Relaxed surfaces of RuNbO4 (Cmmm)

Miller indices refer to the conventional cell with roughly a = 6.7 Å, b = 6.5 Å, c = 3.0 Å. A slab's termination, or an adsorbate's site, needn't be the most stable one. Unless it was free, the lattice is the bulk crystal's, which may come from another functional.

A (100) slab (8 Nb, 32 O and 8 Ru atoms), relaxed in r2SCAN+rVV10 with the first 20 atoms held:
48
Lattice="6.2531 0 0 0 6.4966 0 0 0 27.214" pbc="T T F"
Ru 0 0 11.959
Ru 3.127 0 11.959
O 1.563 1.276 11.959
O 4.69 1.276 11.959
Nb 1.563 3.248 11.959
Nb 4.69 3.248 11.959
O 1.563 5.221 11.959
O 4.69 5.221 11.959
O 0 3.248 13.233
O 3.127 3.248 13.233
O 0 0 13.981
O 3.127 0 13.981
Nb 1.563 0 15.255
Nb 4.69 0 15.255
O 1.563 1.972 15.255
O 4.69 1.972 15.255
Ru 0 3.248 15.255
Ru 3.127 3.248 15.255
O 1.563 4.524 15.255
O 4.69 4.524 15.255
O 0 0 7.463
O 3.127 0 7.463
Nb 1.563 0 8.585
Nb 4.69 0 8.585
O 1.563 1.995 8.625
O 4.69 1.995 8.625
O 1.563 4.502 8.625
O 4.69 4.502 8.625
Ru 0 3.248 8.705
Ru 3.127 3.248 8.705
O 0 0 9.983
O 3.127 0 9.983
O 0 3.248 10.665
O 3.127 3.248 10.665
O 0 0 16.549
O 3.127 0 16.549
O 0 3.248 17.231
O 3.127 3.248 17.231
Ru 0 0 18.509
Ru 3.127 0 18.509
O 1.563 1.253 18.589
O 4.69 1.253 18.589
Nb 1.563 3.248 18.629
Nb 4.69 3.248 18.629
O 1.563 5.243 18.589
O 4.69 5.243 18.589
O 0 3.248 19.751
O 3.127 3.248 19.751

A (310) slab (10 Nb, 40 O and 10 Ru atoms, net moment 1.3 μB), relaxed in r2SCAN+rVV10 with the first 24 atoms held:
60
Lattice="6.2531 0 0 0 10.2871 0 0 0 25.761" pbc="T T F"
Nb 1.563 5.189 10.921
Nb 4.69 5.189 10.921
O 1.563 3.32 11.553
O 4.69 3.32 11.553
O 0 8.914 11.796
O 3.127 8.914 11.796
Ru 0 2.112 11.961
Ru 3.127 2.112 11.961
O 0 5.597 12.127
O 3.127 5.597 12.127
O 1.563 0.903 12.37
O 4.69 0.903 12.37
Nb 1.563 9.322 13.002
Nb 4.69 9.322 13.002
O 1.563 7.453 13.634
O 4.69 7.453 13.634
O 0 2.76 13.877
O 3.127 2.76 13.877
Ru 0 6.245 14.043
Ru 3.127 6.245 14.043
O 0 9.73 14.208
O 3.127 9.73 14.208
O 1.563 5.036 14.452
O 4.69 5.036 14.452
O 1.546 5.124 7.096
O 4.708 5.124 7.096
Ru 0 4.18 7.64
Ru 3.127 4.228 7.648
O 0 0.669 7.704
O 3.127 0.676 7.7
O 1.556 2.936 8.124
O 4.697 2.936 8.124
Nb 1.565 1.068 8.743
Nb 4.689 1.068 8.743
O 1.565 9.45 9.419
O 4.688 9.45 9.419
O 0 4.825 9.742
O 3.127 4.8 9.745
Ru 0 8.318 9.923
Ru 3.127 8.312 9.918
O 0 1.491 10.086
O 3.127 1.493 10.084
O 1.564 7.076 10.3
O 4.689 7.076 10.3
Nb 1.563 3.226 15.174
Nb 4.69 3.226 15.174
O 1.564 1.313 15.823
O 4.689 1.313 15.823
O 0 6.783 15.961
O 3.127 6.769 15.962
Ru 0 0.105 16.119
Ru 3.127 0.158 16.134
O 0 3.591 16.257
O 3.127 3.589 16.257
O 1.579 9.118 16.727
O 4.674 9.118 16.727
Nb 1.564 7.361 17.191
Nb 4.689 7.361 17.191
O 0 7.282 18.342
O 3.127 7.271 18.342

A (010) slab (8 Nb, 32 O and 8 Ru atoms, net moment 1.5 μB), relaxed in r2SCAN+rVV10 with the first 20 atoms held:
48
Lattice="6.2531 0 0 0 6.5913 0 0 0 27.0769" pbc="T T F"
Nb 1.563 0 11.914
Nb 4.69 0 11.914
O 0 1.273 11.914
O 3.127 1.273 11.914
Ru 0 3.296 11.914
Ru 3.127 3.296 11.914
O 0 5.318 11.914
O 3.127 5.318 11.914
O 1.563 3.296 13.19
O 4.69 3.296 13.19
O 1.563 0 13.887
O 4.69 0 13.887
Ru 0 0 15.163
Ru 3.127 0 15.163
O 0 2.022 15.163
O 3.127 2.022 15.163
Nb 1.563 3.296 15.163
Nb 4.69 3.296 15.163
O 0 4.569 15.163
O 3.127 4.569 15.163
O 1.562 0 7.455
O 4.691 0 7.455
O 3.127 2.048 8.447
O 0 2.051 8.437
O 0 4.54 8.437
O 3.127 4.543 8.447
Ru 0 0 8.512
Ru 3.127 0 8.53
Nb 1.563 3.296 8.761
Nb 4.69 3.296 8.761
O 1.565 0 9.905
O 4.688 0 9.905
O 1.562 3.296 10.568
O 4.691 3.296 10.568
O 1.562 0 16.509
O 4.691 0 16.509
O 1.565 3.296 17.171
O 4.688 3.296 17.171
Nb 1.563 0 18.316
Nb 4.69 0 18.316
Ru 3.127 3.296 18.547
O 0 1.244 18.64
O 3.127 1.247 18.63
Ru 0 3.296 18.564
O 0 5.347 18.64
O 3.127 5.344 18.63
O 1.562 3.296 19.622
O 4.691 3.296 19.622
